Relaxed structures from a DFT study of an O vacancy in amorphous In-Ga-Zn oxide (In:Ga:Zn = 2:1:1)

They can include metastable forms and reference structures, such as a clean host or a free molecule. Learned potentials proposed many of the starting structures, and made any amorphous part.

A periodic cell (Ga18In36O98Zn18), relaxed in HSE06:
170
Lattice="12.996 0 0 0 12.996 0 0 0 12.996" pbc="T T T"
O 2.998 6.397 0.025
O 3.296 1.123 0.086
O 5.286 8.406 0.089
Zn 4.098 11.686 0.114
O 10.927 12.468 0.292
O 10.474 2.193 0.416
In 10.448 6.434 0.382
In 7.311 8.575 0.506
O 8.343 12.614 0.484
O 5.488 12.853 0.849
In 12.137 3.464 1.141
Zn 8.89 3.645 1.149
In 4.806 6.672 1.108
O 8.982 7.625 1.214
Ga 9.735 0.657 1.298
Zn 6.041 3.806 1.258
O 0.994 10.375 1.259
Zn 2.484 4.394 1.401
Ga 2.503 9.051 1.373
O 0.595 5.035 1.523
O 8.145 1.924 1.563
O 10.47 4.703 1.753
O 1.131 7.771 1.769
O 3.618 10.683 1.823
Zn 6.983 12.012 1.809
O 1.208 0.335 1.909
O 6.997 10.122 1.906
In 4.177 1.17 1.998
O 11.499 7.334 2.078
In 12.564 9.226 2.231
O 6.428 7.431 2.347
O 4.059 5.258 2.44
O 3.747 8.127 2.415
O 7.451 4.457 2.507
O 2.776 2.844 2.575
O 10.741 10.121 2.558
In 5.248 9.51 2.748
O 5.488 2.572 2.8
In 1.989 11.656 2.831
O 12.285 2.376 2.937
In 9.756 8.298 2.961
O 10.061 0.356 3.095
In 0.169 6.385 3.172
Ga 7.212 6.092 3.305
In 1.247 1.78 3.516
In 7.394 2.021 3.49
O 6.822 12.961 3.497
Ga 10.161 4.887 3.564
Zn 4.201 3.719 3.696
O 3.265 0.379 3.783
Zn 3.584 6.637 3.795
O 9.004 6.301 3.909
Zn 10.2 11.487 3.877
Ga 10.898 1.753 3.952
O 9.662 3.202 4.196
O 12.99 8.356 4.331
O 11.744 5.348 4.353
O 1.809 6.13 4.444
O 5.803 10.127 4.672
O 9.728 8.776 4.918
Ga 6.861 11.73 4.852
O 6.388 6.448 4.956
O 8.628 11.391 5.113
O 1.044 3.099 5.173
O 3.676 7.935 5.232
In 0.799 11.312 5.24
O 11.645 11.245 5.307
O 1.048 0.492 5.406
O 4.208 4.552 5.392
O 7.35 2.483 5.51
Ga 2.931 0.396 5.657
O 11.109 1.365 5.715
Zn 8.897 7.022 5.811
In 5.609 8.303 5.798
In 11.627 9.088 5.787
In 2.146 4.621 5.897
In 1.679 7.833 5.894
Ga 11.814 5.539 6.192
O 2.884 11.618 6.187
Zn 12.92 2.029 6.321
O 5.923 12.49 6.265
In 9.272 3.156 6.371
In 6.06 5.012 6.449
Zn 8.956 10.037 6.393
O 10.774 7.005 6.549
O 7.631 8.508 6.589
Zn 11.038 12.636 6.648
In 5.931 1.585 6.725
O 0.471 6.092 6.719
O 0.682 9.617 6.651
O 3.814 1.533 6.819
O 8.238 5.046 6.813
O 11.162 4.053 6.975
In 4.576 11.23 7.231
O 4.899 9.207 7.612
O 10.542 9.596 7.594
O 5.567 3.529 7.814
O 2.3 4.421 7.927
O 5.966 6.673 7.923
O 2.375 7.408 7.905
O 9.594 12.27 7.916
O 12.501 12.07 8.143
O 12.685 2.018 8.22
O 9.635 2.432 8.275
Zn 10.57 7.77 8.299
Ga 7.189 8.033 8.299
O 7.036 1.308 8.451
In 1.046 10.606 8.498
In 3.57 2.995 8.604
Ga 11.335 3.216 8.738
Zn 8.496 5.363 8.722
In 1.074 5.973 8.75
Ga 3.628 8.41 8.742
O 2.215 12.322 8.919
O 8.803 7.306 9.017
In 10.881 11.143 9.13
O 5.087 11.645 9.179
In 0.758 0.672 9.305
In 8.875 0.738 9.254
O 12.082 7.258 9.497
O 2.649 9.732 9.549
Zn 5.767 0.352 9.565
Zn 6.62 3.002 9.592
O 12.589 4.545 9.562
Zn 5.358 5.885 9.571
O 7.396 9.302 9.565
O 9.985 4.767 9.817
O 4.87 1.974 9.977
O 2.072 2.295 10.115
O 7.061 4.898 10.089
O 12.816 10.102 10.213
O 4.155 4.59 10.277
O 4.358 7.583 10.269
Zn 3.352 11.482 10.263
Ga 11.383 5.789 10.519
O 11.059 2.582 10.617
O 10.222 9.71 10.593
O 10.124 12.627 10.606
Ga 8.744 8.389 10.728
In 6.529 10.754 10.654
Ga 11.752 8.597 10.847
O 8.152 2.202 10.901
O 1.457 5.862 10.861
O 7.11 12.707 10.882
Ga 9.482 3.448 11.08
In 0.775 3.65 11.097
O 0.137 0.07 11.212
O 10.34 7.283 11.422
Ga 3.16 5.458 11.49
O 4.72 10.534 11.574
In 3.951 2.521 11.725
O 7.574 7.325 11.717
Ga 4.17 8.751 11.702
Ga 7.326 5.53 11.84
In 11.401 0.968 11.854
O 8.066 9.939 12.031
In 0.993 10.24 12
O 2.38 11.785 12.06
In 9.528 11.373 12.203
O 12.045 5.42 12.276
O 2.563 3.895 12.435
O 8.898 4.651 12.434
O 12.745 8.483 12.389
O 2.535 8.908 12.507
In 7.034 1.021 12.576
O 0.156 2.401 12.658
O 5.757 2.584 12.77
In 1.354 0.555 12.853
In 0.83 6.703 12.916
O 5.918 5.308 12.972
